Relaxed structures from a DFT study of Ga on Si's site at the triple Shockley stacking fault (5,3) on (0001) in SiC (P63mc); 4H polytype

They can include metastable forms, forms that only their symmetry keeps from distorting, and reference structures, such as a clean host or a free molecule. Many lattices were held, and may come from another functional. Learned potentials proposed many of the starting structures, and made any amorphous part.

A periodic cell with the fault and a point defect at one site (144 C, 1 Ga and 143 Si atoms, charge -1), relaxed in r2SCAN:
288
Lattice="9.2277 -5.3276 0 0 10.6552 0 -1.538 -0.8879 30.1988" pbc="T T T"
Si 4.614 -2.664 0.008
Si 7.69 -2.664 0.009
Si 0.001 0 0.008
Si 3.076 0 0.008
Si 6.152 0 0.008
Si 1.538 2.664 0.008
Si 4.614 2.664 0.007
Si 7.69 2.664 0.008
Si 0 5.328 0.008
Si 3.076 5.328 0.008
Si 6.152 5.328 0.008
Si 1.538 7.991 0.009
C 4.614 -2.664 1.903
C 7.69 -2.664 1.904
C 0.001 0 1.903
C 3.077 0 1.903
C 6.153 0 1.903
C 1.539 2.664 1.903
C 4.614 2.664 1.903
C 7.691 2.664 1.903
C 0 5.328 1.903
C 3.077 5.328 1.903
C 6.153 5.328 1.903
C 1.539 7.991 1.904
Si 6.153 -3.552 2.526
Si 1.539 -0.888 2.526
Si 4.615 -0.888 2.525
Si 7.69 -0.888 2.526
Si 0.001 1.776 2.526
Si 3.077 1.776 2.525
Si 6.152 1.776 2.525
Si 1.539 4.44 2.525
Si 4.615 4.44 2.525
Si 7.69 4.44 2.525
Si 0.001 7.104 2.526
Si 3.077 7.103 2.526
C 6.153 -3.552 4.413
C 1.539 -0.888 4.412
C 4.615 -0.888 4.412
C 7.691 -0.888 4.412
C 0.001 1.776 4.412
C 3.077 1.776 4.412
C 6.153 1.776 4.412
C 1.539 4.44 4.412
C 4.615 4.44 4.412
C 7.691 4.44 4.412
C 0.001 7.104 4.412
C 3.077 7.103 4.412
Si 7.691 -4.44 5.044
Si 3.077 -1.776 5.044
Si 6.153 -1.776 5.044
Si 1.539 0.888 5.044
Si 4.615 0.888 5.044
Si 7.691 0.888 5.044
Si 0.001 3.552 5.044
Si 3.077 3.552 5.044
Si 6.153 3.552 5.044
Si 1.539 6.216 5.044
Si 4.615 6.216 5.044
Si 0.001 8.879 5.044
C 7.691 -4.44 6.935
C 3.077 -1.776 6.935
C 6.153 -1.776 6.935
C 1.539 0.888 6.935
C 4.615 0.888 6.935
C 7.69 0.888 6.935
C 0.001 3.552 6.935
C 3.077 3.552 6.935
C 6.153 3.552 6.935
C 1.539 6.215 6.935
C 4.615 6.215 6.935
C 0.001 8.879 6.935
Si 6.153 -3.552 7.562
Si 1.539 -0.888 7.562
Si 4.614 -0.888 7.562
Si 7.691 -0.888 7.562
Si 0.001 1.776 7.562
Si 3.077 1.776 7.563
Si 6.153 1.776 7.562
Si 1.539 4.439 7.562
Si 4.615 4.439 7.562
Si 7.691 4.44 7.562
Si 0.001 7.103 7.562
Si 3.077 7.103 7.563
C 6.152 -3.552 9.445
C 1.539 -0.888 9.445
C 4.614 -0.888 9.446
C 7.69 -0.888 9.446
C 0.001 1.776 9.445
C 3.077 1.776 9.446
C 6.152 1.776 9.445
C 1.539 4.439 9.445
C 4.615 4.439 9.445
C 7.691 4.44 9.446
C 0.001 7.103 9.445
C 3.077 7.103 9.446
Si 4.614 -2.664 10.077
Si 7.691 -2.664 10.076
Si 0.001 0 10.077
Si 3.077 0 10.077
Si 6.152 0 10.077
Si 1.539 2.663 10.077
Si 4.615 2.664 10.077
Si 7.69 2.663 10.076
Si 0.001 5.327 10.076
Si 3.077 5.327 10.077
Si 6.152 5.327 10.076
Si 1.539 7.991 10.076
C 4.614 -2.664 11.958
C 7.691 -2.665 11.958
C 0.001 0 11.959
C 3.077 0 11.959
C 6.152 0 11.959
C 1.539 2.663 11.959
C 4.614 2.664 11.959
C 7.69 2.663 11.958
C 0.001 5.327 11.958
C 3.076 5.327 11.959
C 6.152 5.327 11.958
C 1.538 7.992 11.958
Si 7.69 -4.441 12.59
Si 3.076 -1.776 12.591
Si 6.153 -1.776 12.59
Si 1.539 0.888 12.593
Si 4.614 0.888 12.593
Si 7.691 0.887 12.59
Si 0 3.551 12.591
Si 3.076 3.551 12.593
Si 6.152 3.551 12.591
Si 1.539 6.216 12.59
Si 4.614 6.216 12.59
Si 0 8.879 12.59
C 7.689 -4.441 14.469
C 3.076 -1.776 14.471
C 6.154 -1.777 14.469
C 1.539 0.888 14.473
C 4.614 0.888 14.473
C 7.692 0.886 14.469
C 0.001 3.551 14.471
C 3.076 3.551 14.473
C 6.152 3.551 14.471
C 1.539 6.217 14.469
C 4.614 6.217 14.47
C -0.001 8.878 14.47
Si 6.152 -3.552 15.104
Si 1.536 -0.889 15.104
Si 4.617 -0.889 15.104
Si 7.691 -0.889 15.106
Si -0.002 1.774 15.104
Si 3.076 1.775 15.117
Si 6.154 1.774 15.104
Si 1.539 4.442 15.104
Si 4.614 4.442 15.104
Si 7.689 4.438 15.105
Si 0 7.103 15.104
Si 3.076 7.104 15.106
C 6.152 -3.552 16.984
C 1.533 -0.892 16.977
C 4.619 -0.892 16.977
C 7.691 -0.889 16.987
C -0.005 1.773 16.977
C 3.076 1.775 16.997
C 6.158 1.773 16.977
C 1.537 4.445 16.977
C 4.615 4.445 16.978
C 7.689 4.439 16.987
C 0 7.103 16.984
C 3.076 7.104 16.987
Si 4.615 -2.665 17.625
Si 7.689 -2.666 17.624
Si 0.002 0.001 17.621
Si 3.076 -0.014 17.628
Si 6.15 0.001 17.621
Si 1.527 2.67 17.628
Si 4.626 2.67 17.628
Si 7.691 2.662 17.624
Si 0.001 5.329 17.624
Si 3.076 5.325 17.621
Si 6.152 5.328 17.624
Si 1.537 7.991 17.624
C 4.62 -2.68 19.515
C 7.673 -2.662 19.514
C 3.076 -0.105 19.476
C 0.004 0.002 19.511
C 6.148 0.002 19.511
C 1.448 2.716 19.476
C 4.705 2.716 19.476
C 7.708 2.666 19.515
C -0.011 5.341 19.515
C 3.076 5.323 19.512
C 6.163 5.341 19.515
C 1.532 7.975 19.515
Si 6.152 -3.552 20.137
Si 1.548 -0.897 20.128
Si 4.605 -0.897 20.128
Si 7.685 -0.885 20.133
Si -0.003 1.788 20.128
Ga 3.077 1.776 20.147
Si 6.156 1.788 20.128
Si 1.526 4.436 20.128
Si 4.627 4.436 20.128
Si 7.695 4.442 20.133
Si 0.001 7.103 20.137
Si 3.076 7.097 20.133
C 6.152 -3.552 22.03
C 1.538 -0.887 22.027
C 4.614 -0.887 22.027
C 7.689 -0.888 22.027
C 0.001 1.775 22.027
C 6.151 1.775 22.027
C 1.539 4.439 22.027
C 4.613 4.439 22.027
C 7.691 4.44 22.026
C 0 7.103 22.03
C 3.076 7.103 22.026
C 3.076 1.776 22.145
Si 7.693 -4.439 22.648
Si 3.076 -1.773 22.646
Si 6.15 -1.774 22.648
Si 7.687 0.889 22.648
Si 0.003 3.55 22.646
Si 6.15 3.55 22.646
Si 1.539 6.212 22.648
Si 4.613 6.212 22.648
Si 0.003 8.881 22.648
Si 1.546 0.892 22.664
Si 4.606 0.892 22.664
Si 3.076 3.542 22.664
C 7.689 -4.441 24.544
C 3.076 -1.775 24.543
C 6.154 -1.776 24.544
C 7.691 0.886 24.544
C 0 3.551 24.543
C 6.151 3.551 24.543
C 1.539 6.217 24.544
C 4.613 6.217 24.544
C -0.002 8.879 24.544
C 1.528 0.882 24.561
C 4.624 0.882 24.561
C 3.076 3.563 24.561
Si 4.614 -2.663 25.167
Si 7.691 -2.665 25.167
Si -0.003 -0.002 25.176
Si 3.076 0.001 25.172
Si 6.155 -0.002 25.176
Si 1.539 2.663 25.172
Si 4.613 2.663 25.172
Si 7.689 2.663 25.168
Si 0.001 5.327 25.167
Si 3.076 5.331 25.176
Si 6.151 5.327 25.168
Si 1.538 7.992 25.167
C 4.615 -2.663 27.068
C 7.69 -2.665 27.068
C -0.003 -0.002 27.074
C 3.076 -0.001 27.071
C 6.156 -0.002 27.074
C 1.537 2.664 27.071
C 4.615 2.664 27.071
C 7.689 2.663 27.068
C 0.001 5.328 27.068
C 3.076 5.332 27.074
C 6.151 5.328 27.068
C 1.538 7.992 27.068
Si 7.689 -4.441 27.688
Si 3.076 -1.776 27.687
Si 6.153 -1.777 27.688
Si 1.537 0.887 27.687
Si 4.615 0.887 27.687
Si 7.691 0.887 27.688
Si 0 3.552 27.687
Si 3.076 3.553 27.687
Si 6.152 3.551 27.687
Si 1.538 6.217 27.688
Si 4.614 6.217 27.688
Si -0.001 8.878 27.688
C 7.689 -4.439 29.579
C 3.076 -1.776 29.578
C 6.152 -1.777 29.579
C 1.538 0.888 29.579
C 4.615 0.888 29.579
C 7.691 0.888 29.579
C 0 3.552 29.578
C 3.076 3.552 29.579
C 6.153 3.552 29.578
C 1.538 6.216 29.579
C 4.615 6.216 29.579
C 0 8.878 29.579

A periodic cell with the fault and a point defect at one site (144 C, 1 Ga and 143 Si atoms, charge -1), relaxed in r2SCAN:
288
Lattice="9.2277 -5.3276 0 0 10.6552 0 -1.538 -0.8879 30.1988" pbc="T T T"
Si 4.615 -2.665 0.011
Si 7.688 -2.665 0.011
Si 0.002 0.001 0.008
Si 3.075 -0.014 0.015
Si 6.15 0.001 0.008
Si 1.526 2.67 0.015
Si 4.625 2.67 0.015
Si 7.69 2.662 0.011
Si 0 5.329 0.011
Si 3.075 5.325 0.008
Si 6.151 5.329 0.011
Si 1.536 7.991 0.011
C 4.62 -2.68 1.901
C 7.672 -2.661 1.901
C 3.076 -0.105 1.863
C 0.004 0.002 1.898
C 6.147 0.002 1.898
C 1.447 2.716 1.863
C 4.704 2.716 1.863
C 7.707 2.666 1.901
C -0.011 5.341 1.901
C 3.076 5.323 1.898
C 6.163 5.341 1.901
C 1.532 7.975 1.901
Si 6.152 -3.552 2.524
Si 1.547 -0.898 2.515
Si 4.604 -0.897 2.515
Si 7.684 -0.885 2.52
Si -0.004 1.789 2.515
Ga 3.075 1.776 2.534
Si 6.155 1.789 2.515
Si 1.525 4.436 2.515
Si 4.627 4.436 2.515
Si 7.695 4.442 2.52
Si 0 7.103 2.523
Si 3.076 7.097 2.52
C 6.152 -3.552 4.415
C 1.539 -0.887 4.413
C 4.614 -0.887 4.413
C 7.689 -0.888 4.413
C 0.001 1.776 4.413
C 6.151 1.775 4.413
C 1.539 4.439 4.413
C 4.614 4.439 4.413
C 7.69 4.44 4.413
C 0 7.103 4.415
C 3.076 7.103 4.413
C 3.076 1.776 4.532
Si 7.693 -4.438 5.039
Si 3.076 -1.773 5.038
Si 6.149 -1.774 5.039
Si 7.687 0.889 5.038
Si 0.003 3.55 5.038
Si 6.149 3.55 5.038
Si 1.538 6.212 5.038
Si 4.614 6.212 5.038
Si 0.003 8.881 5.039
Si 1.545 0.892 5.055
Si 4.607 0.892 5.055
Si 3.076 3.544 5.055
C 7.689 -4.44 6.939
C 3.076 -1.774 6.94
C 6.153 -1.777 6.939
C 7.691 0.887 6.939
C 0.002 3.551 6.94
C 6.151 3.551 6.941
C 1.538 6.217 6.939
C 4.615 6.217 6.939
C -0.001 8.878 6.939
C 1.528 0.882 6.957
C 4.625 0.882 6.957
C 3.076 3.564 6.957
Si 6.152 -3.552 7.557
Si 1.536 -0.889 7.563
Si 4.617 -0.889 7.563
Si 7.691 -0.888 7.557
Si -0.001 1.774 7.563
Si 3.076 1.776 7.554
Si 6.154 1.774 7.563
Si 1.539 4.442 7.563
Si 4.614 4.442 7.563
Si 7.689 4.439 7.557
Si 0 7.103 7.557
Si 3.076 7.105 7.557
C 6.152 -3.552 9.451
C 1.538 -0.891 9.456
C 4.614 -0.891 9.456
C 7.689 -0.888 9.452
C -0.002 1.777 9.456
C 3.076 1.776 9.453
C 6.155 1.777 9.456
C 1.536 4.441 9.456
C 4.617 4.441 9.456
C 7.691 4.44 9.452
C 0.001 7.103 9.452
C 3.076 7.103 9.452
Si 4.614 -2.665 10.075
Si 7.689 -2.663 10.075
Si 0.001 0 10.074
Si 3.076 0 10.074
Si 6.152 0 10.074
Si 1.538 2.664 10.074
Si 4.614 2.664 10.074
Si 7.691 2.665 10.075
Si -0.001 5.328 10.075
Si 3.076 5.327 10.074
Si 6.153 5.328 10.075
Si 1.539 7.99 10.075
C 4.614 -2.665 11.967
C 7.689 -2.663 11.967
C 0 0 11.967
C 3.076 -0.001 11.967
C 6.152 0 11.967
C 1.538 2.664 11.967
C 4.615 2.664 11.967
C 7.691 2.664 11.967
C -0.001 5.328 11.967
C 3.076 5.327 11.967
C 6.153 5.328 11.967
C 1.538 7.99 11.967
Si 7.69 -4.439 12.589
Si 3.076 -1.776 12.589
Si 6.152 -1.776 12.589
Si 1.538 0.888 12.589
Si 4.614 0.888 12.589
Si 7.69 0.888 12.589
Si 0 3.552 12.589
Si 3.076 3.551 12.589
Si 6.152 3.552 12.589
Si 1.538 6.215 12.589
Si 4.614 6.215 12.589
Si 0.001 8.879 12.589
C 7.69 -4.439 14.479
C 3.076 -1.776 14.479
C 6.152 -1.776 14.479
C 1.538 0.887 14.479
C 4.614 0.888 14.479
C 7.69 0.888 14.48
C 0 3.551 14.479
C 3.076 3.551 14.479
C 6.152 3.552 14.479
C 1.538 6.215 14.479
C 4.614 6.215 14.479
C 0 8.879 14.48
Si 6.152 -3.552 15.103
Si 1.538 -0.888 15.103
Si 4.614 -0.888 15.103
Si 7.69 -0.888 15.103
Si 0 1.776 15.103
Si 3.076 1.775 15.103
Si 6.152 1.776 15.103
Si 1.538 4.439 15.103
Si 4.614 4.439 15.103
Si 7.69 4.44 15.103
Si 0 7.103 15.104
Si 3.076 7.103 15.103
C 6.152 -3.552 16.991
C 1.538 -0.888 16.991
C 4.613 -0.888 16.991
C 7.69 -0.888 16.991
C 0 1.776 16.991
C 3.076 1.775 16.991
C 6.151 1.776 16.991
C 1.538 4.439 16.991
C 4.614 4.439 16.991
C 7.69 4.439 16.991
C 0 7.103 16.991
C 3.076 7.103 16.991
Si 4.614 -2.664 17.622
Si 7.69 -2.664 17.622
Si 0 0 17.622
Si 3.076 0 17.622
Si 6.152 0 17.622
Si 1.538 2.663 17.622
Si 4.613 2.663 17.622
Si 7.689 2.664 17.622
Si 0 5.327 17.622
Si 3.076 5.327 17.622
Si 6.152 5.327 17.622
Si 1.538 7.991 17.622
C 4.614 -2.664 19.513
C 7.69 -2.664 19.513
C 0 0 19.513
C 3.076 0 19.513
C 6.152 0 19.513
C 1.538 2.664 19.513
C 4.614 2.663 19.513
C 7.69 2.664 19.513
C 0 5.327 19.513
C 3.076 5.327 19.513
C 6.152 5.327 19.513
C 1.538 7.991 19.513
Si 6.152 -3.552 20.14
Si 1.538 -0.888 20.14
Si 4.614 -0.888 20.14
Si 7.69 -0.888 20.14
Si 0 1.776 20.14
Si 3.076 1.776 20.14
Si 6.152 1.776 20.14
Si 1.538 4.44 20.14
Si 4.614 4.439 20.14
Si 7.69 4.44 20.14
Si 0 7.103 20.14
Si 3.076 7.103 20.14
C 6.152 -3.552 22.023
C 1.538 -0.888 22.023
C 4.614 -0.888 22.023
C 7.69 -0.888 22.023
C 0 1.776 22.023
C 3.076 1.776 22.023
C 6.151 1.775 22.023
C 1.538 4.44 22.023
C 4.613 4.439 22.023
C 7.69 4.439 22.023
C 0 7.104 22.023
C 3.076 7.104 22.022
Si 7.69 -4.44 22.654
Si 3.076 -1.776 22.654
Si 6.152 -1.776 22.653
Si 1.538 0.888 22.655
Si 4.614 0.887 22.654
Si 7.69 0.888 22.653
Si 0 3.551 22.654
Si 3.075 3.551 22.654
Si 6.151 3.551 22.653
Si 1.538 6.216 22.653
Si 4.614 6.215 22.653
Si 0 8.879 22.654
C 7.689 -4.44 24.535
C 3.076 -1.776 24.535
C 6.152 -1.777 24.534
C 1.538 0.888 24.535
C 4.613 0.887 24.536
C 7.689 0.887 24.533
C 0 3.551 24.535
C 3.075 3.551 24.535
C 6.151 3.551 24.534
C 1.538 6.216 24.533
C 4.613 6.215 24.533
C -0.001 8.879 24.535
Si 4.614 -2.664 25.171
Si 7.689 -2.664 25.173
Si 0 0 25.175
Si 3.075 0 25.175
Si 6.152 -0.001 25.172
Si 1.537 2.663 25.175
Si 4.613 2.663 25.173
Si 7.688 2.663 25.171
Si 0 5.328 25.171
Si 3.075 5.328 25.172
Si 6.15 5.327 25.171
Si 1.537 7.991 25.173
C 4.616 -2.665 27.056
C 7.69 -2.664 27.058
C 0 0 27.06
C 3.075 0 27.06
C 6.153 -0.002 27.056
C 1.537 2.663 27.06
C 4.613 2.663 27.058
C 7.687 2.663 27.056
C 0 5.33 27.056
C 3.075 5.329 27.056
C 6.15 5.326 27.056
C 1.537 7.992 27.058
Si 7.687 -4.442 27.69
Si 3.078 -1.777 27.689
Si 6.153 -1.777 27.691
Si 1.537 0.888 27.703
Si 4.615 0.886 27.69
Si 7.689 0.888 27.69
Si 0 3.554 27.69
Si 3.075 3.554 27.69
Si 6.15 3.551 27.691
Si 1.537 6.217 27.691
Si 4.613 6.215 27.69
Si -0.003 8.878 27.689
C 7.684 -4.442 29.563
C 3.08 -1.78 29.563
C 6.152 -1.777 29.572
C 1.537 0.888 29.582
C 4.619 0.885 29.563
C 7.689 0.888 29.569
C -0.001 3.557 29.563
C 3.076 3.557 29.563
C 6.15 3.551 29.572
C 1.538 6.216 29.572
C 4.613 6.215 29.569
C -0.005 8.875 29.562

A periodic cell with the fault and a point defect at one site (144 C, 1 Ga and 143 Si atoms, charge -1), relaxed in r2SCAN:
288
Lattice="9.2277 -5.3276 0 0 10.6552 0 -1.538 -0.8879 30.1988" pbc="T T T"
Si 4.621 -2.667 0.003
Si 7.702 -2.652 -0.002
Ga 0.001 0.001 0.01
Si 3.08 -0.015 -0.002
Si 6.152 0.001 0.004
Si 1.526 2.675 -0.003
Si 4.607 2.66 0.003
Si 7.675 2.669 -0.002
Si 0 5.336 0.003
Si 3.076 5.328 0.004
Si 6.149 5.312 -0.003
Si 1.554 7.997 -0.003
C 4.616 -2.664 1.901
C 7.693 -2.663 1.901
C 3.076 -0.002 1.901
C 6.152 0.001 1.903
C 1.536 2.665 1.901
C 4.613 2.664 1.901
C 7.689 2.666 1.901
C 0.001 5.33 1.901
C 3.077 5.328 1.903
C 6.153 5.326 1.901
C 1.54 7.994 1.901
C 0.001 0.001 2.014
Si 6.157 -3.554 2.516
Si 1.531 -0.883 2.536
Si 4.612 -0.887 2.52
Si 7.691 -0.89 2.52
Si 0.001 1.767 2.536
Si 3.072 1.774 2.516
Si 6.154 1.779 2.52
Si 1.538 4.438 2.52
Si 4.617 4.44 2.52
Si 7.698 4.445 2.536
Si 0.001 7.109 2.516
Si 3.075 7.106 2.52
C 6.154 -3.552 4.413
C 1.549 -0.893 4.433
C 4.616 -0.889 4.415
C 7.691 -0.886 4.415
C 0.001 1.788 4.433
C 3.075 1.776 4.413
C 6.151 1.776 4.415
C 1.538 4.442 4.415
C 4.614 4.439 4.415
C 7.681 4.435 4.432
C 0.001 7.106 4.413
C 3.079 7.104 4.415
Si 7.692 -4.44 5.044
Si 3.08 -1.777 5.047
Si 6.154 -1.776 5.039
Si 1.538 0.888 5.044
Si 4.613 0.888 5.039
Si 7.69 0.89 5.039
Si 0.001 3.556 5.047
Si 3.075 3.552 5.039
Si 6.15 3.551 5.048
Si 1.539 6.218 5.039
Si 4.616 6.215 5.039
Si 0.001 8.881 5.044
C 7.69 -4.439 6.943
C 3.08 -1.777 6.945
C 6.154 -1.775 6.939
C 1.539 0.889 6.943
C 4.614 0.888 6.939
C 7.69 0.89 6.939
C 0.001 3.557 6.945
C 3.076 3.552 6.939
C 6.149 3.55 6.945
C 1.539 6.217 6.939
C 4.615 6.215 6.939
C 0.001 8.879 6.943
Si 6.153 -3.551 7.559
Si 1.54 -0.888 7.559
Si 4.616 -0.888 7.56
Si 7.691 -0.886 7.56
Si 0.001 1.778 7.56
Si 3.077 1.776 7.559
Si 6.151 1.776 7.56
Si 1.539 4.442 7.56
Si 4.613 4.44 7.56
Si 7.689 4.44 7.56
Si 0.001 7.104 7.559
Si 3.078 7.103 7.56
C 6.152 -3.551 9.451
C 1.539 -0.887 9.451
C 4.615 -0.887 9.452
C 7.69 -0.887 9.452
C 0.001 1.777 9.452
C 3.077 1.777 9.451
C 6.152 1.776 9.452
C 1.539 4.441 9.452
C 4.614 4.441 9.452
C 7.69 4.44 9.452
C 0.001 7.104 9.451
C 3.077 7.103 9.452
Si 4.615 -2.663 10.075
Si 7.69 -2.663 10.074
Si 0.001 0 10.074
Si 3.077 0.001 10.074
Si 6.153 0.001 10.076
Si 1.539 2.665 10.074
Si 4.615 2.665 10.075
Si 7.69 2.664 10.074
Si 0.001 5.328 10.074
Si 3.077 5.328 10.076
Si 6.152 5.328 10.074
Si 1.539 7.992 10.074
C 4.614 -2.663 11.965
C 7.69 -2.663 11.964
C 0.001 0 11.964
C 3.077 0.001 11.965
C 6.152 0.001 11.965
C 1.539 2.664 11.964
C 4.615 2.665 11.965
C 7.69 2.664 11.964
C 0.001 5.328 11.965
C 3.077 5.328 11.966
C 6.152 5.328 11.965
C 1.539 7.992 11.965
Si 7.69 -4.439 12.589
Si 3.076 -1.775 12.589
Si 6.152 -1.775 12.589
Si 1.538 0.888 12.589
Si 4.614 0.889 12.589
Si 7.69 0.888 12.589
Si 0.001 3.552 12.589
Si 3.076 3.552 12.59
Si 6.153 3.552 12.589
Si 1.538 6.216 12.589
Si 4.614 6.216 12.59
Si 0.001 8.88 12.589
C 7.69 -4.439 14.477
C 3.076 -1.775 14.477
C 6.152 -1.776 14.477
C 1.538 0.888 14.477
C 4.614 0.889 14.478
C 7.69 0.888 14.478
C 0 3.552 14.477
C 3.076 3.552 14.478
C 6.152 3.552 14.477
C 1.538 6.216 14.477
C 4.614 6.216 14.478
C 0 8.88 14.477
Si 6.152 -3.551 15.104
Si 1.538 -0.887 15.104
Si 4.614 -0.887 15.104
Si 7.69 -0.888 15.104
Si 0 1.776 15.103
Si 3.076 1.776 15.104
Si 6.152 1.776 15.104
Si 1.538 4.44 15.104
Si 4.614 4.44 15.104
Si 7.69 4.44 15.104
Si 0 7.104 15.104
Si 3.076 7.104 15.104
C 6.152 -3.551 16.989
C 1.538 -0.888 16.989
C 4.614 -0.888 16.989
C 7.69 -0.888 16.989
C 0 1.776 16.989
C 3.076 1.776 16.989
C 6.152 1.776 16.989
C 1.538 4.44 16.989
C 4.614 4.44 16.989
C 7.69 4.44 16.989
C 0 7.104 16.989
C 3.076 7.104 16.989
Si 4.614 -2.664 17.622
Si 7.69 -2.664 17.622
Si 0 0 17.623
Si 3.076 0 17.622
Si 6.152 0 17.622
Si 1.538 2.664 17.622
Si 4.614 2.664 17.623
Si 7.69 2.664 17.623
Si 0 5.328 17.622
Si 3.076 5.328 17.622
Si 6.152 5.328 17.623
Si 1.538 7.992 17.623
C 4.614 -2.664 19.511
C 7.69 -2.663 19.512
C 0 0 19.512
C 3.076 0 19.511
C 6.152 0.001 19.511
C 1.538 2.664 19.511
C 4.614 2.664 19.512
C 7.69 2.664 19.512
C 0 5.328 19.511
C 3.077 5.328 19.511
C 6.152 5.328 19.512
C 1.538 7.992 19.512
Si 6.152 -3.551 20.141
Si 1.538 -0.887 20.141
Si 4.614 -0.888 20.139
Si 7.69 -0.887 20.141
Si 0 1.776 20.141
Si 3.076 1.776 20.141
Si 6.152 1.776 20.141
Si 1.538 4.44 20.139
Si 4.614 4.44 20.141
Si 7.69 4.44 20.142
Si 0 7.104 20.141
Si 3.077 7.104 20.141
C 6.152 -3.551 22.023
C 1.538 -0.888 22.023
C 4.614 -0.888 22.019
C 7.69 -0.887 22.022
C 0 1.776 22.023
C 3.076 1.776 22.022
C 6.152 1.776 22.023
C 1.538 4.44 22.019
C 4.614 4.44 22.023
C 7.69 4.44 22.023
C 0 7.104 22.023
C 3.077 7.103 22.022
Si 7.69 -4.439 22.657
Si 3.077 -1.775 22.653
Si 6.151 -1.775 22.653
Si 1.538 0.888 22.656
Si 4.614 0.887 22.654
Si 7.69 0.889 22.656
Si 0.001 3.553 22.653
Si 3.075 3.552 22.653
Si 6.152 3.552 22.657
Si 1.538 6.215 22.654
Si 4.614 6.216 22.656
Si 0 8.88 22.657
C 7.69 -4.438 24.536
C 3.078 -1.776 24.532
C 6.151 -1.773 24.532
C 1.537 0.888 24.536
C 4.613 0.886 24.532
C 7.69 0.889 24.536
C 0.001 3.554 24.532
C 3.073 3.552 24.532
C 6.151 3.551 24.536
C 1.539 6.214 24.532
C 4.615 6.215 24.536
C 0.001 8.879 24.536
Si 4.616 -2.664 25.174
Si 7.69 -2.658 25.169
Si -0.001 0 25.179
Si 3.075 -0.001 25.174
Si 6.151 0.002 25.174
Si 1.536 2.664 25.174
Si 4.609 2.662 25.169
Si 7.69 2.665 25.179
Si 0.001 5.329 25.174
Si 3.077 5.327 25.174
Si 6.153 5.327 25.179
Si 1.543 7.989 25.169
C 7.69 -2.651 27.045
C 4.603 2.658 27.045
C 1.549 7.986 27.045
C 4.618 -2.664 27.06
C -0.002 -0.001 27.063
C 3.073 -0.003 27.06
C 6.15 0.004 27.06
C 1.534 2.663 27.06
C 7.69 2.666 27.063
C 0.002 5.332 27.06
C 3.079 5.325 27.061
C 6.154 5.327 27.063
Si 7.69 -4.424 27.697
Si 3.079 -1.78 27.691
Si 6.154 -1.771 27.691
Si 1.533 0.885 27.694
Si 4.609 0.888 27.691
Si 7.69 0.895 27.694
Si 3.073 3.548 27.691
Si 6.139 3.545 27.697
Si -0.002 3.557 27.691
Si 1.543 6.216 27.691
Si 4.619 6.213 27.694
Si 0.013 8.872 27.697
C 7.69 -4.336 29.539
C 6.063 3.501 29.539
C 0.09 8.828 29.539
C 3.094 -1.78 29.575
C 6.148 -1.758 29.575
C 1.533 0.885 29.576
C 4.601 0.876 29.575
C 7.69 0.895 29.576
C 3.059 3.547 29.575
C 0.005 3.57 29.575
C 1.551 6.203 29.575
C 4.62 6.213 29.576
